Relaxed point defects in InAl2P3 (Cc)

Each is one defect in a periodic cell, named by the atoms that it adds and removes. Nearby atoms may have rearranged, and its site needn't be the most stable one. Unless it was free, the lattice is the bulk crystal's, which may come from another functional.

One interstitial H atom (Al16HIn8P24, charge +1), loosely relaxed in r2SCAN:
49
Lattice="-5.7088 5.9586 6.4775 -5.7088 -5.9586 6.4775 8.0318 5.9586 6.4784" pbc="T T T"
P 0.039 1.141 2.503
In -1.114 -1.011 3.217
Al -1.215 2.982 3.242
P -4.498 -2.83 5.612
P -4.668 1.008 5.594
P -1.066 3.144 5.606
P -1.085 -1.094 5.748
P -4.537 4.864 5.749
P 2.368 4.871 5.791
In -2.264 1.043 6.419
Al 1.157 2.944 6.449
Al -2.3 4.987 6.459
Al 4.627 4.992 6.498
P -2.148 -3.181 8.826
P -6.078 -0.945 8.763
P -5.649 2.848 8.848
P 1.236 2.903 8.834
P -2.402 4.995 8.835
P 4.523 5 8.858
P -2.178 1.202 8.955
P 1.219 7.049 8.969
H -4.859 -0.855 9.455
Al 0.068 1.045 9.695
Al -6.964 1.08 9.709
Al -3.442 3.05 9.721
Al 3.44 3.07 9.703
In -0.01 4.947 9.692
Al -3.444 6.947 9.719
Al 3.45 6.947 9.695
In -2.81 -1.024 9.846
P -6.957 0.988 12.074
P -0.077 1.001 12.071
P -3.34 3.138 12.092
P -3.519 6.95 12.082
P 0.097 9.085 12.084
P 0.058 4.87 12.226
In 2.32 1.047 12.926
In -4.554 1.067 12.913
Al -7.98 2.959 12.916
Al -1.117 2.952 12.936
Al -4.557 4.989 12.947
Al 2.319 4.997 12.864
In -1.121 7.014 12.927
Al 2.316 8.915 12.941
P -1.086 2.857 15.319
P -4.668 4.999 15.318
P -1.142 7.106 15.456
Al -5.626 2.999 16.175
In -2.272 4.944 16.177

One interstitial H atom (Al16HIn8P24, charge -1), loosely relaxed in r2SCAN:
49
Lattice="-5.7088 5.9586 6.4775 -5.7088 -5.9586 6.4775 8.0318 5.9586 6.4784" pbc="T T T"
P -0.009 1.097 2.467
In -1.161 -1.034 3.229
P -4.483 -2.857 5.607
P -4.656 0.984 5.597
P -1.032 3.089 5.58
P -4.496 4.838 5.731
P 2.353 4.842 5.727
P -1.117 -1.111 5.777
Al -2.218 4.969 6.386
In -2.268 1.051 6.526
Al 1.184 2.936 6.463
Al 4.584 4.965 6.463
P -2.198 4.985 8.728
P -5.778 -0.979 8.829
P -5.695 2.853 8.806
P 4.46 4.975 8.836
P -2.286 -3.237 8.894
P 1.256 2.809 8.851
P 1.234 7.102 8.984
P -2.321 1.257 9.051
In -3.346 -1.019 9.648
Al -6.823 -2.932 9.679
Al -6.834 0.981 9.672
Al -0.064 1.007 9.685
Al 3.471 2.999 9.698
In 0.128 4.928 9.677
Al 3.468 6.957 9.699
Al -3.563 3.372 9.799
Al -3.545 6.632 9.775
H -4.323 4.937 10.289
P -6.916 0.998 12.046
P -0.075 0.969 12.073
P -3.484 6.935 12.133
P 0.095 9.074 12.07
P -3.299 3.111 12.164
P 0.098 4.84 12.216
In -4.519 1.022 12.924
In 2.332 1.015 12.905
Al -4.556 4.968 12.92
Al 2.338 4.969 12.934
In -1.083 6.985 12.931
Al 2.319 8.899 12.919
Al -7.98 2.916 12.992
Al -1.084 2.928 12.957
P -1.028 2.86 15.337
P -4.723 4.982 15.318
P -1.057 7.045 15.464
Al -5.762 3.002 16.155
In -2.307 4.925 16.151

One interstitial Li atom (Al16In8LiP24, charge -1), relaxed in r2SCAN:
49
Lattice="-5.7088 5.9586 6.4775 -5.7088 -5.9586 6.4775 8.0318 5.9586 6.4784" pbc="T T T"
P 0.073 1.095 2.55
In -1.134 -1.053 3.213
P -4.469 -2.883 5.642
P -4.687 0.954 5.629
P -1.064 3.12 5.625
P -1.097 -1.155 5.754
P 2.35 4.824 5.751
P -4.509 4.85 5.783
In -2.252 1.012 6.411
Al -5.683 -1.024 6.498
Al -5.678 2.926 6.505
Al 1.112 2.952 6.483
Al -2.267 4.968 6.464
Al 4.592 4.959 6.469
Li 2.423 0.903 8.047
P 4.507 4.968 8.849
P -2.173 -3.143 8.886
P -5.803 -0.998 8.867
P -5.617 2.818 8.884
P 1.238 2.86 8.903
P -2.376 4.96 8.855
P -2.22 1.104 8.967
P 1.241 7.066 9.01
Al -6.831 -2.948 9.721
In -3.387 -1.041 9.674
Al -6.863 0.965 9.698
Al -0.024 0.979 9.725
Al -3.391 2.999 9.715
Al 3.512 3.021 9.735
In -0.009 4.977 9.746
Al -3.383 6.928 9.728
Al 3.47 6.917 9.731
Al 0.03 8.956 9.746
P -6.94 0.957 12.081
P -0.093 0.954 12.092
P -3.322 3.088 12.109
P -3.574 6.913 12.119
P 0.183 9.138 12.113
P 0.146 4.748 12.261
In -1.007 6.97 12.662
In -4.553 1.009 12.948
Al -4.607 4.903 12.94
In 2.289 1.026 12.968
Al -7.962 2.903 12.962
Al -1.102 2.905 12.962
P -4.641 4.962 15.345
P -1.003 2.786 15.35
P -1.044 7.066 15.373
In -2.158 4.867 16.207

One interstitial Li atom (Al32In16LiP48, charge +1), relaxed in r2SCAN:
97
Lattice="4.5473 0 -12.9554 -13.7406 0 -0.0009 -6.8703 11.9173 -0.0005" pbc="T T T"
Li -14.992 10.941 -11.299
P 1.193 2.84 -10.572
P -5.677 2.864 -10.57
P -9.286 4.97 -10.584
P -2.417 4.985 -10.581
P -9.119 8.793 -10.573
P -2.244 8.821 -10.567
P -12.693 10.936 -10.568
P -5.896 10.936 -10.59
P -9.132 1.081 -10.434
P -2.272 1.121 -10.431
P -12.567 7.046 -10.43
P -5.7 7.072 -10.43
Al -6.855 1.023 -9.682
Al -0.029 0.995 -9.715
Al -10.327 3.022 -9.719
Al -3.453 3.033 -9.708
In -6.891 4.939 -9.709
In -0.022 4.915 -9.708
Al -10.322 6.931 -9.716
Al -3.463 6.934 -9.713
Al -13.72 8.939 -9.676
Al -6.898 8.969 -9.709
In -10.262 10.885 -9.693
In -3.564 10.881 -9.635
P -6.991 0.982 -7.327
P -0.126 0.978 -7.34
P -10.248 3.105 -7.339
P -3.383 3.117 -7.327
P -10.425 6.933 -7.343
P -3.552 6.94 -7.341
P -13.687 9.062 -7.312
P -6.823 9.067 -7.326
P -13.707 4.842 -7.186
P -6.839 4.851 -7.185
P -10.282 10.807 -7.177
P -17.152 10.809 -7.141
In -11.474 1.047 -6.47
In -4.586 1.039 -6.473
Al -8.025 2.942 -6.472
Al -1.157 2.935 -6.476
Al -11.459 4.97 -6.487
Al -4.592 4.976 -6.48
In -14.896 6.974 -6.471
In -8.029 6.984 -6.474
Al -11.455 8.884 -6.473
Al -4.6 8.882 -6.47
Al -14.89 10.931 -6.476
Al -8.029 10.931 -6.483
P -7.956 2.849 -4.09
P -1.087 2.848 -4.091
P -11.561 4.979 -4.109
P -4.693 4.979 -4.104
P -11.392 8.804 -4.091
P -4.521 8.8 -4.085
P -14.999 10.937 -4.103
P -8.141 10.938 -4.104
P -11.41 1.119 -3.942
P -4.549 1.111 -3.948
P -14.848 7.066 -3.946
P -7.98 7.066 -3.946
Al -2.302 0.99 -3.256
In -5.733 10.894 -3.305
Al -9.158 0.986 -3.249
Al -12.602 3.033 -3.25
Al -5.73 3.026 -3.242
In -9.166 4.927 -3.24
In -2.297 4.928 -3.24
Al -12.599 6.941 -3.249
Al -5.734 6.936 -3.249
Al -16.03 8.98 -3.245
Al -9.167 8.975 -3.246
In -12.598 10.885 -3.243
P -9.261 0.986 -0.869
P -2.421 0.981 -0.876
P -12.517 3.135 -0.861
P -5.662 3.114 -0.854
P -12.702 6.94 -0.87
P -5.825 6.924 -0.87
P -15.958 9.058 -0.857
P -9.102 9.064 -0.858
P -15.984 4.845 -0.71
P -9.116 4.848 -0.71
P -19.418 10.81 -0.742
P -12.552 10.807 -0.711
In -13.774 1.093 -0.064
In -6.86 1.031 -0.006
Al -10.295 2.937 0
Al -3.44 2.943 -0.001
Al -13.74 4.985 -0.006
Al -6.871 4.969 -0.004
In -17.169 6.98 -0.004
In -10.309 6.98 -0.003
Al -13.731 8.892 -0.005
Al -6.883 8.86 -0.043
Al -17.134 10.931 -0.032
Al -10.306 10.927 -0.013

One interstitial Ag atom (AgAl16In8P24, charge -1), loosely relaxed in r2SCAN:
49
Lattice="-5.7088 5.9586 6.4775 -5.7088 -5.9586 6.4775 8.0318 5.9586 6.4784" pbc="T T T"
P 0.103 1.132 2.536
In -1.112 -0.995 3.233
P 1.772 0.998 5.539
P -1.164 3.173 5.624
P -4.54 -2.822 5.723
P -4.685 1.002 5.655
P -1.165 -1.126 5.762
P 2.323 4.84 5.79
P -4.565 4.882 5.835
Al -2.315 -3.017 6.491
Al -5.716 -0.956 6.536
In -2.276 1.046 6.482
Al -5.706 2.957 6.538
Al 1.02 2.997 6.487
Al -2.326 5.023 6.479
Al 4.572 4.957 6.519
P -2.345 4.958 8.843
P -2.181 -3.067 8.861
P -5.792 -0.961 8.903
P 1.3 2.788 8.875
P -5.613 2.86 8.916
P 4.503 4.984 8.903
P -2.207 1.129 9.02
P 1.243 7.067 9.039
Al -6.831 -2.935 9.722
In -3.392 -1.015 9.722
Al 0.022 0.967 9.74
Al -3.395 3.037 9.739
In 0.077 4.861 9.703
Al -3.296 6.955 9.728
Al -6.788 1.001 9.781
Al 3.515 3.035 9.849
Al 3.473 6.955 9.754
In -1.082 6.958 11.637
P -0.15 0.982 12.111
P -3.348 3.151 12.126
P 0.172 9.177 12.146
P -6.915 1.004 12.151
P 0.137 4.774 12.269
In -4.518 1.049 12.991
In 2.238 1.054 12.974
Al -1.124 2.959 12.984
Al -4.661 4.943 12.976
Ag -2.497 7.219 13.909
P -4.616 4.977 15.349
P -1.026 2.852 15.375
P -0.996 7.091 15.718
Al -5.664 3.042 16.237
In -2.205 4.931 16.27

One interstitial Ag atom (AgAl16In8P24, atomic moments summing to 0.3 μB), relaxed in r2SCAN:
49
Lattice="-5.7088 5.9586 6.4775 -5.7088 -5.9586 6.4775 8.0318 5.9586 6.4784" pbc="T T T"
P 0.049 1.102 2.515
In -1.131 -1.039 3.212
P -4.492 -2.848 5.642
P -4.683 0.968 5.623
P -1.091 3.064 5.603
P -1.079 -1.138 5.747
P -4.617 4.839 5.733
P 2.373 4.858 5.764
In -2.283 0.987 6.449
Al -2.403 4.955 6.406
Al -5.674 -0.989 6.515
Al 1.204 2.845 6.452
Al 4.602 4.971 6.489
Ag 0.042 5.004 7.18
P -2.389 4.981 8.831
P -2.201 -3.119 8.866
P -5.799 -0.993 8.877
P -5.638 2.829 8.859
P 1.248 2.812 8.891
P 4.491 4.971 8.863
P -2.231 1.11 8.99
P 1.217 7.083 9.004
Al -6.852 -2.958 9.696
In -3.397 -1.032 9.711
Al -6.849 0.978 9.701
Al 0.008 0.974 9.717
Al -3.418 3.032 9.67
Al 3.463 3.014 9.739
Al -3.428 6.94 9.688
Al 3.45 6.933 9.729
In 0.016 4.91 9.881
P -3.238 3.254 12.048
P -6.948 0.985 12.077
P -0.09 0.977 12.093
P -3.476 6.902 12.067
P 0.093 9.073 12.106
P 0.105 4.857 12.354
In 2.299 1.051 12.944
In -4.428 1.265 12.872
Al -7.98 2.93 12.96
Al -1.075 2.928 12.988
Al -4.575 4.998 12.954
In -1.098 7.016 12.981
Al 2.293 8.864 12.962
P -4.667 4.973 15.318
P -1.05 2.831 15.358
P -1.068 7.063 15.507
Al -5.69 3.022 16.198
In -2.274 4.92 16.157

One interstitial Ag atom (AgAl32In16P48, charge +1), relaxed in r2SCAN:
97
Lattice="4.5473 0 -12.9554 -13.7406 0 -0.0009 -6.8703 11.9173 -0.0005" pbc="T T T"
In -9.195 1.032 -12.953
Al -5.764 2.94 -12.952
In -5.747 6.986 -12.952
Al -2.328 8.895 -12.952
Ag -11.437 8.988 -11.35
P 1.197 2.825 -10.574
P -5.688 2.86 -10.566
P -9.288 4.961 -10.583
P -2.443 4.975 -10.588
P -2.268 8.803 -10.568
P -5.842 10.94 -10.579
P -12.777 10.995 -10.558
P -9.041 8.78 -10.541
P -9.147 1.112 -10.423
P -2.248 1.146 -10.437
P -12.629 6.985 -10.371
P -5.699 7.064 -10.423
Al -0.007 0.974 -9.71
Al -6.921 1.053 -9.683
Al -10.327 3.019 -9.703
Al -3.471 3.029 -9.703
In -0.087 4.812 -9.682
In -6.894 4.938 -9.703
Al -10.311 6.887 -9.677
Al -3.458 6.938 -9.709
Al -13.818 8.972 -9.674
Al -6.814 8.992 -9.678
In -3.45 10.892 -9.702
In -10.271 10.983 -9.629
P -6.993 0.988 -7.323
P -0.122 0.976 -7.338
P -10.254 3.105 -7.323
P -3.383 3.109 -7.322
P -10.428 6.933 -7.32
P -3.56 6.936 -7.337
P -13.693 9.071 -7.311
P -6.82 9.07 -7.31
P -13.713 4.839 -7.17
P -6.842 4.846 -7.181
P -17.148 10.805 -7.18
P -10.277 10.808 -7.138
In -11.464 1.026 -6.472
In -4.599 1.044 -6.455
Al -8.031 2.942 -6.462
Al -1.159 2.924 -6.464
Al -11.461 4.962 -6.476
Al -4.594 4.971 -6.479
In -14.904 6.98 -6.484
In -8.024 6.982 -6.47
Al -11.467 8.884 -6.465
Al -4.591 8.891 -6.477
Al -14.902 10.94 -6.481
Al -8.017 10.936 -6.463
P -7.958 2.848 -4.082
P -1.086 2.835 -4.084
P -11.567 4.971 -4.104
P -4.696 4.976 -4.103
P -11.392 8.802 -4.084
P -4.538 8.801 -4.096
P -15 10.943 -4.107
P -8.133 10.935 -4.093
P -14.846 7.052 -3.956
P -11.417 1.108 -3.945
P -4.546 1.11 -3.932
P -7.987 7.064 -3.945
Al -9.17 0.987 -3.251
In -2.298 4.915 -3.254
Al -12.597 6.935 -3.254
Al -5.74 6.935 -3.257
Al -16.041 8.969 -3.325
Al -2.297 0.98 -3.237
Al -12.601 3.02 -3.237
Al -5.732 3.024 -3.235
In -9.171 4.925 -3.238
Al -9.164 8.978 -3.235
In -12.601 10.884 -3.245
In -5.734 10.889 -3.246
P -9.264 0.997 -0.871
P -2.396 0.971 -0.862
P -12.533 3.105 -0.851
P -12.689 6.916 -0.876
P -5.868 6.935 -0.877
P -15.965 9.064 -0.932
P -5.66 3.112 -0.849
P -9.096 9.067 -0.849
P -15.97 4.816 -0.72
P -9.126 4.845 -0.708
P -19.44 10.805 -0.716
P -12.539 10.819 -0.712
In -17.228 6.891 -0.051
Al -17.205 10.98 -0.051
In -6.869 1.031 -0.01
Al -3.435 2.918 -0.003
Al -13.729 4.965 -0.002
Al -6.882 4.962 -0.01
Al -13.671 8.884 -0.045
Al -10.293 10.929 -0.001

One interstitial F atom (Al16FIn8P24, charge -1), loosely relaxed in r2SCAN:
49
Lattice="-5.7088 5.9586 6.4775 -5.7088 -5.9586 6.4775 8.0318 5.9586 6.4784" pbc="T T T"
P 0.026 1.056 2.497
In -1.148 -1.075 3.244
P -1.189 2.922 5.484
P -4.717 0.921 5.624
P -4.517 -2.876 5.658
P 2.1 1.094 5.693
P 2.381 4.849 5.74
P -1.089 -1.173 5.782
P -4.395 4.793 5.812
In -5.667 -5.025 6.446
In -2.327 0.925 6.471
Al -5.684 2.928 6.475
Al 4.598 4.938 6.486
Al 0.931 3.161 6.582
Al -2.004 4.876 6.576
F -0.139 4.702 7.217
P -2.214 -3.163 8.88
P -5.825 -1.03 8.868
P -5.657 2.797 8.862
P 4.479 4.932 8.87
P -2.451 4.972 8.949
P -2.241 1.093 9.006
P 1.23 2.791 8.955
P 1.183 7.027 9.024
Al -6.906 -3.018 9.633
In -3.407 -1.065 9.702
Al -6.876 0.947 9.705
Al 0.007 0.94 9.742
Al -3.449 2.996 9.745
Al 3.42 6.896 9.724
Al 0.017 8.941 9.734
Al 3.448 2.973 9.754
In -0.021 4.882 9.76
Al -3.472 6.939 9.798
P -0.069 0.944 12.117
P -6.958 0.971 12.063
P -3.361 3.118 12.12
P 0.107 9.041 12.123
P 0.027 4.837 12.3
In -4.556 1.011 12.949
Al -1.145 2.906 12.947
Al -7.995 2.884 12.967
Al 2.273 4.931 12.976
Al -4.547 5.006 12.968
In -1.189 6.985 12.957
P -1.101 2.792 15.317
P -4.656 4.942 15.357
P -1.088 7.029 15.493
In -2.249 4.882 16.242

One interstitial F atom (Al16FIn8P24, charge +1), loosely relaxed in r2SCAN:
49
Lattice="-5.7088 5.9586 6.4775 -5.7088 -5.9586 6.4775 8.0318 5.9586 6.4784" pbc="T T T"
P 0.032 0.754 2.549
In -1.209 -1.322 3.273
Al -1.128 2.666 3.256
P -4.58 1.059 5.46
P -1.04 3.123 5.584
P -4.58 -2.728 5.749
P -4.505 4.9 5.738
P -1.08 -1.186 5.786
P 2.32 4.886 5.766
In -2.216 1.025 6.415
Al 4.587 4.976 6.446
In -5.714 -4.906 6.504
Al 1.161 2.959 6.484
Al -2.283 4.942 6.489
Al -2.371 -2.971 6.601
P -5.532 0.28 8.695
P -5.411 2.542 8.689
P 4.48 4.925 8.825
F -5.8 -2.169 8.942
P -2.062 1.139 8.946
P 1.215 2.912 8.873
P -2.339 5.003 8.86
P -2.322 -3.059 8.956
P 1.205 7.115 8.991
Al 3.485 6.966 9.604
In -3.395 -0.859 9.734
Al 0.127 0.992 9.712
Al -3.253 3.008 9.699
In 0.045 4.986 9.736
Al 3.351 3.101 9.816
Al -3.448 6.908 9.753
Al -7.212 1.045 9.985
P -0.057 0.98 12.083
P -3.301 3.118 12.077
P -3.524 6.946 12.124
P 0.099 9.08 12.097
P -7.006 1.036 12.263
P 0.087 4.919 12.284
Al 2.365 8.924 12.807
In -4.538 1.072 12.948
Al -1.066 2.957 12.917
Al -4.529 4.955 12.949
Al 2.316 5.226 12.948
In -1.13 7.031 12.973
P -0.985 2.847 15.288
P -4.637 4.947 15.32
P -1.25 7.133 15.52
Al -5.743 3.036 16.195
In -2.251 4.871 16.175

One interstitial F atom (Al16FIn8P24, atomic moments summing to 0.5 μB), loosely relaxed in r2SCAN:
49
Lattice="-5.7088 5.9586 6.4775 -5.7088 -5.9586 6.4775 8.0318 5.9586 6.4784" pbc="T T T"
P 0.116 0.972 2.555
Al -1.236 2.774 3.068
In -1.153 -1.044 3.288
P -1.019 3.174 5.472
P -4.698 0.917 5.647
P -4.491 -2.831 5.661
P -1.088 -1.076 5.811
P -4.505 4.815 5.767
P 2.389 4.893 5.812
In -2.273 1.1 6.426
Al 1.179 2.97 6.448
Al -2.264 4.974 6.448
In -5.65 -4.957 6.486
Al -2.289 -2.967 6.538
Al -5.692 2.907 6.483
Al 4.633 5.013 6.513
Al -5.786 -1.095 6.681
F -6.462 -2.434 7.989
P -2.349 4.995 8.837
P -2.203 -3.077 8.915
P -5.436 -0.273 8.879
P -5.629 2.907 8.874
P 1.271 2.905 8.853
P 4.505 5.005 8.884
P -2.109 1.234 8.973
P 1.185 7.086 9.025
Al 0.093 1.055 9.729
Al -3.398 3.061 9.725
Al 3.47 3.063 9.748
In 0.028 4.948 9.74
In -3.196 -0.913 9.783
Al -3.376 6.944 9.762
Al 3.401 6.923 9.773
Al -6.916 1.171 9.86
P -0.03 1.013 12.113
P -3.35 3.135 12.107
P -3.483 6.953 12.131
P 0.115 9.107 12.131
P -6.958 1.037 12.185
P 0.05 4.877 12.268
In -4.537 1.056 12.974
Al -1.13 2.954 12.955
Al -4.548 4.995 12.978
In -1.078 7.026 12.982
P -1.155 2.803 15.343
P -4.641 5.008 15.355
P -1.067 7.092 15.52
Al -5.68 3.046 16.226
In -2.247 4.929 16.204

One interstitial B atom (Al16BIn8P24, charge +3), loosely relaxed in r2SCAN:
49
Lattice="-5.7088 5.9586 6.4775 -5.7088 -5.9586 6.4775 8.0318 5.9586 6.4784" pbc="T T T"
P 0.029 1.171 2.532
In -1.18 -0.91 3.272
P -4.475 -2.872 5.598
P -4.639 0.902 5.583
P -1.015 3.083 5.612
P 2.375 4.807 5.74
P -1.063 -1.12 5.77
P -4.479 4.797 6.013
Al -2.103 4.998 6.346
In -2.251 1.027 6.451
Al 1.202 2.907 6.451
Al 4.603 4.945 6.463
B -4.213 4.256 7.875
P -2.56 4.928 8.74
P -2.181 -3.155 8.827
P -5.777 -0.987 8.809
P 1.251 2.765 8.831
P -5.488 3.018 8.754
P 4.506 4.941 8.827
P -2.189 1.031 8.979
P 1.185 7.018 8.975
Al -6.851 -2.901 9.727
In -3.388 -1.091 9.698
Al -6.817 0.91 9.685
Al 0.037 0.944 9.731
Al 3.465 3.008 9.711
In 0.178 4.838 9.739
Al 3.439 6.881 9.698
Al -3.461 6.999 9.724
Al -3.283 2.87 9.846
P -6.868 1.043 12.034
P -0.065 0.942 12.096
P -3.494 6.899 12.081
P 0.065 9.037 12.075
P -3.315 3.093 12.167
P 0.061 4.804 12.242
Al 2.261 8.752 12.793
In -4.489 0.972 12.929
Al -7.976 2.943 12.935
Al 2.323 4.926 12.917
In -1.109 6.948 12.914
In 2.285 1.111 12.981
Al -1.092 2.891 12.98
Al -4.538 4.964 12.96
P -1.035 2.795 15.379
P -4.638 4.945 15.353
P -1.014 7.087 15.47
In -2.209 4.92 15.987
Al -5.69 2.97 16.176

One interstitial B atom (Al16BIn8P24, charge +1), loosely relaxed in r2SCAN:
49
Lattice="-5.7088 5.9586 6.4775 -5.7088 -5.9586 6.4775 8.0318 5.9586 6.4784" pbc="T T T"
P 0.048 1.134 2.525
In -1.163 -0.942 3.349
P -4.482 -2.871 5.609
P -4.755 0.915 5.555
P -0.972 3.167 5.571
P 2.355 4.835 5.767
P -1.179 -0.89 5.874
P -4.478 4.796 5.92
Al -2.11 5.056 6.331
In -5.698 -4.922 6.492
Al -2.249 -2.906 6.45
Al 1.208 2.909 6.463
Al 4.587 4.981 6.484
In -2.539 1.492 6.669
B -3.817 3.648 7.555
P -2.489 4.919 8.736
P -2.193 -3.151 8.828
P -5.793 -0.977 8.803
P 1.253 2.774 8.847
P -5.539 3.018 8.792
P 4.506 4.958 8.849
P 1.151 7.017 8.976
P -2.186 1.029 9.125
Al -6.762 1.012 9.63
Al -6.832 -2.923 9.694
In -3.412 -1.105 9.711
Al 3.473 3.008 9.713
In 0.035 4.833 9.668
Al -3.433 6.941 9.694
Al 3.41 6.891 9.681
Al 0.059 0.943 9.765
Al -3.334 2.912 9.84
P -6.89 1.113 12.005
P -0.061 0.973 12.124
P -3.495 6.906 12.072
P 0.027 9.063 12.089
P -3.364 3.151 12.178
P 0.04 4.805 12.205
Al 2.227 8.795 12.836
In -4.529 1.013 12.926
Al 2.293 4.917 12.907
In -1.121 6.941 12.937
Al -1.129 2.919 12.98
Al -4.624 5.015 12.981
P -1.037 2.793 15.368
P -4.609 4.954 15.384
P -1.011 7.067 15.482
Al -5.702 2.989 16.184
In -2.184 4.896 16.155

One interstitial B atom (Al16BIn8P24, charge -1), loosely relaxed in r2SCAN:
49
Lattice="-5.7088 5.9586 6.4775 -5.7088 -5.9586 6.4775 8.0318 5.9586 6.4784" pbc="T T T"
P 0.148 1.203 2.241
In -0.937 -0.84 3.187
P -4.713 1.029 5.624
P -1.095 3.072 5.579
P -1.016 -1.071 5.75
P -4.51 4.85 5.745
P 2.312 4.761 5.821
P -4.297 -2.606 6.101
Al 1.117 2.803 6.407
In -2.306 1.004 6.465
Al -5.709 2.991 6.521
Al -2.287 4.938 6.464
Al 4.572 4.906 6.497
Al -5.753 -0.869 6.611
P 1.126 2.49 8.746
P -2.348 4.889 8.84
P -5.699 2.863 8.902
P 4.664 5.083 8.881
P -2.146 -3.116 9.009
P -5.991 -0.887 8.958
P -2.384 1.008 8.987
P 1.204 6.955 9.013
In 0.101 4.707 9.627
Al -3.422 6.895 9.635
Al -6.823 -3.015 9.661
Al -0.162 0.786 9.677
B 2.704 1.908 9.683
Al -3.461 2.974 9.714
Al 3.441 6.944 9.722
In -3.556 -1.094 9.752
Al -7.071 1.105 9.783
Al 0.068 8.884 9.789
Al 3.755 3.523 10.28
P -0.163 0.893 12.044
In 2.395 1.205 11.993
P -3.475 6.861 12.021
P -3.344 3.069 12.099
P -6.984 1.006 12.156
P 0.118 4.755 12.197
P 0.109 9.022 12.158
In -4.546 0.982 12.944
Al -1.115 2.861 12.913
In -1.095 6.904 12.918
Al -4.514 4.945 12.969
Al -7.802 3.004 13.145
P -1.015 2.753 15.286
P -4.647 4.851 15.338
P -1.342 7.047 15.455
In -2.22 4.761 16.173

One interstitial B atom (Al16BIn8P24, atomic moments summing to 0.4 μB), loosely relaxed in r2SCAN:
49
Lattice="-5.7088 5.9586 6.4775 -5.7088 -5.9586 6.4775 8.0318 5.9586 6.4784" pbc="T T T"
P 0.05 1.131 2.52
In -1.152 -0.962 3.345
P -4.762 0.92 5.544
P -4.474 -2.878 5.607
P -0.967 3.17 5.577
P 2.36 4.825 5.762
P -1.194 -0.882 5.868
P -4.487 4.792 5.919
Al -2.126 5.05 6.345
Al -2.233 -2.915 6.435
In -5.693 -4.939 6.48
Al 1.212 2.896 6.47
Al 4.596 4.966 6.476
In -2.607 1.596 6.712
B -3.895 3.742 7.604
P -2.513 4.891 8.741
P -2.195 -3.171 8.818
P -5.78 -0.972 8.808
P -5.529 3.022 8.779
P 4.514 4.954 8.843
P 1.26 2.784 8.852
P 1.181 7.018 8.979
P -2.184 1.036 9.136
Al -6.758 1.037 9.62
Al -6.818 -2.921 9.696
In -3.396 -1.113 9.701
Al 3.478 3.001 9.707
In 0 4.852 9.66
Al -3.427 6.914 9.69
Al 3.436 6.9 9.673
Al 0.068 0.942 9.752
Al -3.339 2.918 9.861
P -6.879 1.099 12.001
P -0.061 0.967 12.117
P -3.494 6.895 12.071
P 0.014 9.043 12.062
P -3.347 3.142 12.201
P 0.065 4.796 12.209
Al 2.214 8.805 12.826
In -4.523 1.008 12.93
Al 2.313 4.917 12.909
In -1.116 6.921 12.939
Al -1.11 2.92 12.992
Al -4.641 5 12.969
P -1.02 2.811 15.371
P -4.62 4.947 15.362
P -1.012 7.057 15.475
Al -5.7 2.98 16.159
In -2.209 4.899 16.205

One interstitial B atom (Al32BIn16P48, charge +2, atomic moments summing to 0.4 μB), relaxed in r2SCAN:
97
Lattice="4.5473 0 -12.9554 -13.7406 0 -0.0009 -6.8703 11.9173 -0.0005" pbc="T T T"
In -12.636 7.024 -12.952
Al -5.778 10.989 -12.951
In -9.263 1.161 -12.919
Al -5.776 2.993 -12.941
Al 1.093 2.987 -12.944
Al -9.211 5.023 -12.942
B -14.626 10.308 -11.548
P -12.946 10.968 -10.658
P -5.7 2.897 -10.561
P 1.151 2.884 -10.561
P -9.292 5.024 -10.565
P -2.415 5.019 -10.595
P -9.118 8.812 -10.579
P -2.168 9.042 -10.637
P -5.904 10.99 -10.578
P -2.326 1.146 -10.433
P -9.2 1.207 -10.402
P -12.566 7.066 -10.423
P -5.681 7.142 -10.435
Al -0.066 1.032 -9.702
Al -6.972 1.099 -9.693
Al -10.375 3.104 -9.678
Al -3.482 3.073 -9.7
In -0.035 4.946 -9.686
In -6.89 4.993 -9.705
Al -3.447 6.946 -9.733
Al -10.322 6.966 -9.696
Al -6.894 9.028 -9.696
In -10.28 10.879 -9.713
In -3.543 11.034 -9.659
Al -13.687 8.918 -9.6
P -3.55 7.011 -7.363
P -7.014 1.027 -7.331
P -0.15 1.022 -7.325
P -10.281 3.151 -7.295
P -3.394 3.161 -7.327
P -10.444 6.975 -7.328
P -13.706 9.111 -7.269
P -6.842 9.109 -7.315
P -13.722 4.888 -7.168
P -6.849 4.901 -7.183
P -17.166 10.861 -7.151
P -10.318 10.853 -7.182
In -4.613 1.093 -6.478
Al -8.043 2.991 -6.472
Al -1.174 2.981 -6.462
Al -11.477 5.015 -6.458
Al -4.599 5.027 -6.5
In -14.911 7.008 -6.451
In -8.046 7.024 -6.468
Al -11.464 8.923 -6.454
Al -4.614 8.943 -6.479
Al -14.918 10.993 -6.464
Al -8.048 10.974 -6.477
In -11.5 1.08 -6.439
P -7.967 2.893 -4.093
P -1.102 2.891 -4.08
P -11.581 5.008 -4.088
P -4.699 5.01 -4.121
P -11.411 8.843 -4.079
P -4.514 8.809 -4.079
P -15.009 10.98 -4.092
P -8.156 10.971 -4.074
P -4.552 1.14 -3.953
P -11.433 1.138 -3.886
P -14.856 7.092 -3.932
P -7.993 7.097 -3.941
Al -5.737 3.055 -3.255
Al -5.747 6.95 -3.263
In -5.731 10.883 -3.31
Al -9.159 1.031 -3.249
Al -2.311 1.04 -3.238
Al -12.629 3.068 -3.221
In -9.183 4.96 -3.238
In -2.315 4.962 -3.226
Al -12.607 6.971 -3.238
Al -16.02 9.013 -3.25
Al -9.187 9 -3.247
In -12.608 10.929 -3.24
P -2.431 1.027 -0.864
P -9.26 1.061 -0.871
P -5.665 3.148 -0.866
P -5.83 6.938 -0.881
P -12.72 6.971 -0.863
P -15.951 9.078 -0.863
P -9.15 9.11 -0.86
P -12.543 3.169 -0.841
P -16.001 4.891 -0.697
P -9.128 4.888 -0.709
P -12.562 10.85 -0.71
P -19.425 10.85 -0.49
Al -6.945 8.837 -0.116
Al -17.06 10.981 -0.091
In -6.858 1.073 -0.01
Al -6.885 4.987 -0.018
In -10.329 7.008 -0.007
Al -13.724 8.931 -0.008
